Relaxed surfaces of NaKTi2Te4 (P-3m1)

Miller indices refer to the conventional cell with roughly a = 4.1 Å, c = 15.7 Å. A slab's termination, or an adsorbate's site, needn't be the most stable one. Unless it was free, the lattice is the bulk crystal's, which may come from another functional.

A (10-10) slab (3 K, 3 Na, 12 Te and 6 Ti atoms, net moment 6 μB), relaxed in r2SCAN:
24
Lattice="4.1133 0 0 0 15.7244 0 0 0 25.0592" pbc="T T F"
Te 0 5.029 7.761
Te 0 13.316 7.834
K 2.057 7.79 8.457
Na 2.057 15.608 8.789
Ti 2.057 3.918 9.263
Ti 2.057 12.155 9.314
Te 0 2.098 10.059
Te 0 10.32 10.062
Te 2.057 5.438 11.445
Te 2.057 13.658 11.509
Na 0 0 12.53
Ti 0 3.767 12.518
K 0 7.862 12.53
Ti 0 11.958 12.541
Te 2.057 2.066 13.55
Te 2.057 10.286 13.615
Te 0 5.404 14.998
Te 0 13.627 15.001
Ti 2.057 3.57 15.745
Ti 2.057 11.807 15.796
Na 2.057 0.116 16.27
K 2.057 7.935 16.602
Te 0 2.408 17.226
Te 0 10.696 17.299

A (10-11) slab (8 K, 8 Na, 32 Te and 16 Ti atoms, net moment 16 μB), relaxed in r2SCAN:
64
Lattice="8.2266 0 0 2.0566 16.1228 0 0 0 29.4567" pbc="T T F"
Te 2.063 5.144 7.767
Te 6.167 5.146 7.77
Na 2.052 15.914 8.183
Ti 4.116 3.785 8.973
Ti 8.229 3.686 9.067
K 4.107 7.693 9.078
K 8.236 7.68 9.087
Te 2.095 1.805 9.357
Te 6.134 1.807 9.365
Te 6.172 13.3 9.48
Te 2.057 13.242 9.645
Ti 4.254 11.795 10.767
Ti 8.088 11.792 10.769
Te 2.059 9.9 11.043
Te 6.169 9.781 11.168
Na 4.247 15.283 11.167
Na 8.095 15.279 11.171
Te 4.114 4.658 11.438
Te 8.225 4.836 11.471
Ti 1.853 2.801 12.031
Ti 6.372 2.804 12.042
Te 8.226 0.891 12.828
Te 4.112 1.155 12.873
K 2.104 7.005 12.959
K 6.124 6.94 13.058
Te 4.142 12.765 13.245
Te 8.199 12.764 13.246
Ti 2.058 10.884 13.782
Ti 6.17 10.862 13.957
Na 6.17 14.652 14.647
Te 2.071 3.858 14.693
Te 6.156 3.859 14.718
Te 8.24 9.115 14.739
Te 4.099 9.117 14.763
Na 2.057 14.446 14.81
Ti 8.226 2.113 15.5
Ti 4.112 2.091 15.675
Te 2.028 0.21 16.212
Te 6.198 0.21 16.211
K 8.272 6.035 16.399
K 4.066 5.97 16.498
Te 2.058 11.819 16.584
Te 6.17 12.083 16.628
Ti 4.317 10.174 17.426
Ti 8.025 10.171 17.414
Te 6.172 8.139 17.986
Te 2.055 8.317 18.019
Te 8.227 3.194 18.289
Na 3.979 13.815 18.289
Na 8.359 13.818 18.286
Te 4.11 3.075 18.414
Ti 1.916 1.179 18.69
Ti 6.308 1.183 18.687
Te 6.17 15.855 19.812
Te 2.054 15.797 19.977
Te 4.075 11.17 20.1
Te 8.263 11.167 20.092
K 2.063 5.282 20.379
K 6.161 5.294 20.369
Ti 6.168 9.288 20.39
Ti 2.054 9.189 20.484
Na 6.175 13.183 21.273
Te 4.107 7.831 21.689
Te 8.229 7.828 21.686

A (01-11) slab (8 K, 8 Na, 32 Te and 16 Ti atoms, net moment 16 μB), relaxed in r2SCAN with the first 24 atoms held:
64
Lattice="8.2266 0 0 -2.0566 16.1228 0 0 0 29.4567" pbc="T T F"
K 2.057 8.455 12.166
K 6.17 8.455 12.166
Te 0 11.193 12.763
Te 4.113 11.193 12.763
Ti 2.057 4.43 13.078
Ti 6.17 4.43 13.078
Te 2.057 14.559 13.218
Te 6.17 14.559 13.218
Na 2.057 0.787 13.903
Na 6.17 0.787 13.903
Te 0 3.138 14.588
Te 4.113 3.138 14.588
Ti 0 13.267 14.728
Ti 4.113 13.267 14.728
Te 2.057 6.504 15.043
Te 6.17 6.504 15.043
K 0 9.242 15.64
K 4.113 9.242 15.64
Te 2.057 11.98 16.237
Te 6.17 11.98 16.237
Ti 0 5.217 16.552
Ti 4.113 5.217 16.552
Te 0 15.346 16.692
Te 4.113 15.346 16.692
Te 2.052 4.593 8.135
Te 6.175 4.591 8.166
K 4.116 7.411 8.195
K -0.003 7.474 8.273
Te 2.206 10.192 9.22
Te 6.02 10.193 9.22
Te 4.113 13.861 9.565
Te 0 13.752 9.73
Ti 0.02 3.882 9.882
Ti 4.093 3.881 9.878
Ti 0 11.192 10.055
Na 2.109 16.1 10.408
Na 6.117 16.101 10.408
Te 2.057 2.288 11.082
Te 6.17 2.328 11.087
Ti 2.323 12.575 11.177
Ti 5.903 12.575 11.177
Te 0.004 5.84 11.675
Te 4.109 5.839 11.671
Na 0.031 1.509 17.352
Na 4.082 1.509 17.352
Te 2.057 3.787 17.921
Te 6.17 3.777 17.911
Ti 1.793 13.946 18.274
Ti 6.434 13.946 18.274
Te -0.001 7.34 18.541
Te 4.114 7.346 18.545
Ti 4.113 15.348 19.385
K 2.049 10.021 19.496
K 6.178 10.019 19.504
Ti 2.057 5.749 19.705
Ti 6.17 5.739 19.697
Te 4.113 12.79 19.709
Te 0 12.693 19.895
Te 0.154 0.19 20.232
Te 3.959 0.19 20.232
Na 6.17 2.498 20.969
Na 2.057 2.585 21.032
Te -0.006 4.988 21.426
Te 4.119 4.988 21.426

A (10-13) slab (8 K, 8 Na, 32 Te and 16 Ti atoms, net moment 16 μB), relaxed in r2SCAN:
64
Lattice="8.2266 0 0 2.0566 19.0121 0 0 0 27.3448" pbc="T T F"
K 8.226 6.362 7.541
Te 4.113 2.752 8.17
Te 8.226 2.805 8.253
Te 6.17 18.005 8.453
Te 2.057 18.107 8.492
Ti 2.106 0.945 8.844
Ti 6.12 0.945 8.843
Na 2.056 14.992 9.449
Na 6.171 14.968 9.458
Te 2.053 11.794 9.802
Te 6.173 11.788 9.803
Te 2.047 8.02 9.97
Te 6.179 8.02 9.971
Ti 4.112 9.919 10.426
Ti 8.227 9.932 10.449
K 2.118 4.542 10.541
K 6.109 4.541 10.542
Ti 6.17 18.141 11.247
Ti 2.058 18.032 11.345
Te 2.063 1.038 11.499
Te 6.164 1.037 11.498
Te 4.131 16.126 11.542
Te 8.21 16.127 11.542
Na 4.108 12.975 12.003
Na 8.232 12.982 12.005
Ti 2.058 8.014 12.802
Ti 6.17 8.014 12.802
Te 4.113 6.015 13.066
Te 8.227 6.043 13.088
Te 4.113 9.97 13.11
Te 8.227 9.976 13.119
K 8.226 2.548 13.632
K 4.114 2.448 13.712
Te 2.057 14.038 14.235
Te 6.169 14.032 14.226
Te 2.057 17.993 14.279
Te 6.17 17.965 14.257
Ti 4.112 15.994 14.543
Ti 8.227 15.994 14.543
Na 2.062 11.033 15.342
Na 6.164 11.026 15.34
Te 2.051 3.958 15.846
Te 6.175 3.959 15.846
Te 2.039 7.882 15.803
Te 6.187 7.881 15.803
Ti 4.112 5.976 15.999
Ti 8.227 5.867 16.098
K 1.996 0.454 16.803
K 6.231 0.455 16.803
Ti 2.058 14.089 16.919
Ti 6.169 14.076 16.896
Te 4.123 15.988 17.375
Te 8.217 15.988 17.374
Te 4.117 12.215 17.543
Te 8.223 12.22 17.542
Na 4.114 9.016 17.895
Na 8.226 9.04 17.887
Ti 2.007 4.051 18.501
Ti 6.22 4.051 18.501
Te 4.113 5.901 18.853
Te 8.227 6.003 18.892
Te 4.114 2.191 19.092
Te 8.226 2.244 19.175
K 6.171 17.646 19.804

A (10-12) slab (8 K, 8 Na, 32 Te and 16 Ti atoms, net moment 16 μB), relaxed in r2SCAN:
64
Lattice="8.2266 0 0 0 17.263 0 0 0 28.5388" pbc="T T F"
K 8.123 7.074 7.63
Na 6.253 15.551 8.145
Te 4.145 3.66 8.665
Te 8.223 3.659 8.817
Te 2.032 12.688 8.899
Te 6.168 12.612 8.995
Te 0.018 0.094 9.685
Ti 2.172 1.991 9.653
Ti 6.072 1.988 9.708
Te 4.124 17.229 9.698
Te 2.027 8.935 9.807
Te 6.162 9.07 9.8
Ti 3.977 10.951 9.823
Ti 0.115 10.965 9.866
K 2.11 5.651 10.81
K 6.079 5.719 10.803
Na 0.082 14.34 10.887
Na 4.086 14.27 10.905
Te 2.136 2.405 12.29
Te 6.2 2.43 12.32
Te 4.035 11.388 12.448
Te 8.192 11.416 12.472
Ti 0.063 0.42 12.603
Ti 4.2 0.418 12.586
Ti 1.967 9.398 12.703
Ti 6.102 9.39 12.723
Te 2.106 15.765 12.992
Te 6.212 15.766 12.97
Te 4.057 7.477 13.12
Te 8.179 7.48 13.101
K 0.056 4.227 14.228
Na 6.115 12.853 14.245
K 4.169 4.216 14.31
Na 2.002 12.853 14.294
Te 4.066 0.963 15.438
Te 8.17 0.966 15.419
Te 6.219 9.94 15.547
Te 2.099 9.939 15.568
Ti 1.988 16.316 15.816
Ti 6.08 16.308 15.836
Ti 4.176 8.023 15.936
Ti 0.086 8.024 15.953
Te 4.078 14.29 16.067
Te 8.148 14.317 16.091
Te 2.087 6.013 16.218
Te 6.25 6.037 16.249
Na 8.199 11.435 17.634
K 1.966 2.723 17.736
K 6.223 2.791 17.729
Na 4.195 11.365 17.652
Ti 4.228 14.741 18.673
Ti 8.09 14.754 18.716
Te 2.049 16.635 18.739
Te 6.14 16.771 18.732
Ti 1.959 6.455 18.831
Te 0.011 8.476 18.841
Ti 6.285 6.451 18.885
Te 4.132 8.348 18.853
Te 2.055 13.093 19.544
Te 6.145 13.017 19.64
Te 4.11 4.783 19.722
Te 0.032 4.782 19.874
Na 2.14 10.155 20.393
K 4.009 1.369 20.909

A (01-12) slab (8 K, 8 Na, 32 Te and 16 Ti atoms, net moment 16 μB), relaxed in r2SCAN:
64
Lattice="8.2266 0 0 0 17.263 0 0 0 28.7006" pbc="T T F"
K 4.099 7.018 8.945
K 0.034 7.1 9.079
Te 2.045 4.35 9.249
Te 4.123 13.4 9.152
Te 8.225 13.377 9.296
Te 6.18 4.367 9.424
Te 6.021 9.816 9.406
Te 2.241 9.821 9.49
Na 2.103 15.678 9.516
Na 6.105 15.765 9.488
Te 0.143 0.8 9.575
Te 3.937 0.865 9.61
Ti 0.004 10.931 10.062
Ti 6.174 1.932 10.21
Ti 2.351 12.44 10.989
Ti 5.899 12.445 10.989
Ti 0.277 3.482 11.123
Ti 3.821 3.482 11.11
Te 0.029 5.85 12.617
Te 4.102 5.843 12.605
K 6.153 8.567 12.595
Te 2.062 14.782 12.605
Te 6.151 14.792 12.594
Na 0.004 17.177 12.617
K 2.076 8.586 12.708
Te 0 11.429 12.679
Na 4.105 17.191 12.669
Te 6.168 2.437 12.818
Te 4.127 11.358 12.862
Te 2.055 2.333 12.957
Ti 2.068 4.779 14.273
Ti 4.117 13.778 14.286
Ti 6.166 4.955 14.414
Ti 8.215 13.955 14.428
Te 0.001 16.4 15.744
Te 6.156 7.375 15.839
Te 4.115 16.297 15.883
Na 6.178 1.542 16.031
Te 2.057 7.304 16.022
K 8.207 10.147 15.993
Na 2.053 1.556 16.084
Te 4.132 3.941 16.106
Te 8.221 3.952 16.096
K 4.13 10.167 16.106
Te 2.027 12.883 16.084
Te 6.181 12.891 16.095
Ti 1.78 15.252 17.578
Ti 6.463 15.251 17.591
Ti 4.384 6.288 17.711
Ti 7.933 6.294 17.712
Ti 4.109 16.801 18.49
Ti 2.053 7.802 18.639
Te 6.346 0.605 19.09
Te 1.914 0.67 19.126
Na 4.178 2.968 19.212
Na 8.18 3.055 19.185
Te 8.043 8.913 19.21
Te 4.262 8.917 19.294
Te 4.103 14.367 19.276
Te 2.058 5.357 19.405
Te 6.161 5.333 19.549
Te 0.012 14.383 19.452
K 2.023 11.633 19.622
K 6.184 11.715 19.756
